Relaxed surfaces of Hf (Im-3m)

Miller indices refer to the conventional cell with roughly a = 3.5 Å. A slab's termination, or an adsorbate's site, needn't be the most stable one. Unless it was free, the lattice is the bulk crystal's, which may come from another functional.

A (100) slab (Hf9), relaxed in r2SCAN:
9
Lattice="3.5387 0 0 0 3.5387 0 0 0 29.1549" pbc="T T F"
Hf 0 0 7.615
Hf 1.769 1.769 9.272
Hf 0 0 11.044
Hf 1.769 1.769 12.811
Hf 0 0 14.577
Hf 1.769 1.769 16.344
Hf 0 0 18.111
Hf 1.769 1.769 19.882
Hf 0 0 21.54

A (111) slab (Hf15), relaxed in r2SCAN with the first 5 atoms held:
15
Lattice="5.0045 0 0 2.5023 4.334 0 0 0 29.3016" pbc="T T F"
Hf 5.005 2.889 12.608
Hf 0 0 13.629
Hf 2.502 1.445 14.651
Hf 5.005 2.889 15.672
Hf 0 0 16.694
Hf 0 0 7.668
Hf 2.502 1.445 8.938
Hf 5.005 2.889 9.119
Hf 0 0 10.559
Hf 2.502 1.445 11.899
Hf 2.502 1.445 17.403
Hf 5.005 2.889 18.743
Hf 0 0 20.183
Hf 2.502 1.445 20.364
Hf 5.005 2.889 21.633

A (321) slab (Hf32), relaxed in r2SCAN with the first 14 atoms held:
32
Lattice="6.1293 0 0 -1.0215 7.6445 0 0 0 30.1323" pbc="T T F"
Hf 0 1.638 12.229
Hf 3.065 1.638 12.229
Hf 0 6.552 13.175
Hf 3.065 6.552 13.175
Hf 1.022 3.822 14.12
Hf 4.086 3.822 14.12
Hf 2.043 1.092 15.066
Hf 5.108 1.092 15.066
Hf 2.043 6.006 16.012
Hf 5.108 6.006 16.012
Hf 0 3.276 16.958
Hf 3.065 3.276 16.958
Hf 1.022 0.546 17.903
Hf 4.086 0.546 17.903
Hf -0.49 7.452 7.878
Hf 3.194 4.942 8.687
Hf 0 4.715 8.75
Hf 4.465 1.834 9.389
Hf 1.401 2.049 9.603
Hf 1.534 7.071 10.087
Hf 4.684 6.896 10.466
Hf 4.647 4.104 11.245
Hf 1.601 4.415 11.269
Hf 4.528 5.413 18.863
Hf 1.483 5.725 18.887
Hf 1.446 2.933 19.666
Hf 4.596 2.758 20.045
Hf 5.75 0.135 20.53
Hf 2.686 0.35 20.744
Hf 2.935 4.886 21.445
Hf 0 5.114 21.382
Hf 0.49 2.376 22.255

A (110) slab (Hf6), relaxed in r2SCAN with the first 2 atoms held:
6
Lattice="3.0646 0 0 -1.0215 2.8894 0 0 0 27.5113" pbc="T T F"
Hf 0 0 12.505
Hf 1.022 1.445 15.007
Hf 0 0 7.612
Hf 1.022 1.445 9.948
Hf 0 0 17.563
Hf 1.022 1.445 19.899

A (310) slab (Hf28), relaxed in r2SCAN with the first 14 atoms held:
28
Lattice="3.5387 0 0 0 11.1905 0 0 0 30.6666" pbc="T T F"
Hf 0 2.238 11.976
Hf 1.769 7.833 11.976
Hf 1.769 0 13.095
Hf 0 5.595 13.095
Hf 1.769 3.357 14.214
Hf 0 8.952 14.214
Hf 0 1.119 15.333
Hf 1.769 6.714 15.333
Hf 0 4.476 16.452
Hf 1.769 10.071 16.452
Hf 1.769 2.238 17.571
Hf 0 7.833 17.571
Hf 0 0 18.69
Hf 1.769 5.595 18.69
Hf 0 0.586 7.54
Hf 1.769 9.531 8.437
Hf 0 3.413 8.837
Hf 0 7.001 9.655
Hf 1.769 1.083 9.809
Hf 1.769 4.761 10.833
Hf 0 9.937 10.755
Hf 0 3.073 19.834
Hf 1.769 9.087 19.912
Hf 0 6.75 20.857
Hf 1.769 0.832 21.012
Hf 1.769 4.421 21.829
Hf 0 9.492 22.229
Hf 1.769 7.248 23.127

A (411) slab (Hf19), relaxed in r2SCAN with the first 7 atoms held:
19
Lattice="5.0045 0 0 -2.5023 5.3081 0 0 0 30.0136" pbc="T T F"
Hf 0 3.539 12.505
Hf 0 0.59 13.339
Hf 2.502 2.949 14.173
Hf 2.502 0 15.007
Hf 0 2.359 15.841
Hf 2.502 4.718 16.675
Hf 2.502 1.769 17.509
Hf 2.502 5.286 7.862
Hf 2.502 2.164 8.478
Hf 0 4.275 8.887
Hf 0 1.677 10.271
Hf 2.502 4.028 10.696
Hf 2.502 0.986 11.451
Hf 0 4.323 18.562
Hf 0 1.28 19.318
Hf 2.502 3.631 19.742
Hf 2.502 1.033 21.126
Hf 0 3.144 21.535
Hf 0 0.022 22.152

A (211) slab (Hf11), relaxed in r2SCAN with the first 5 atoms held:
11
Lattice="3.0646 0 0 0 5.0045 0 0 0 29.4468" pbc="T T F"
Hf 0 2.502 11.834
Hf 1.022 0 13.279
Hf 2.043 2.502 14.723
Hf 0 0 16.168
Hf 1.022 2.502 17.613
Hf 3.05 0 7.796
Hf 1.517 2.502 8.882
Hf 1.544 0 10.397
Hf 2.542 0 19.05
Hf 2.569 2.502 20.564
Hf 1.036 0 21.651
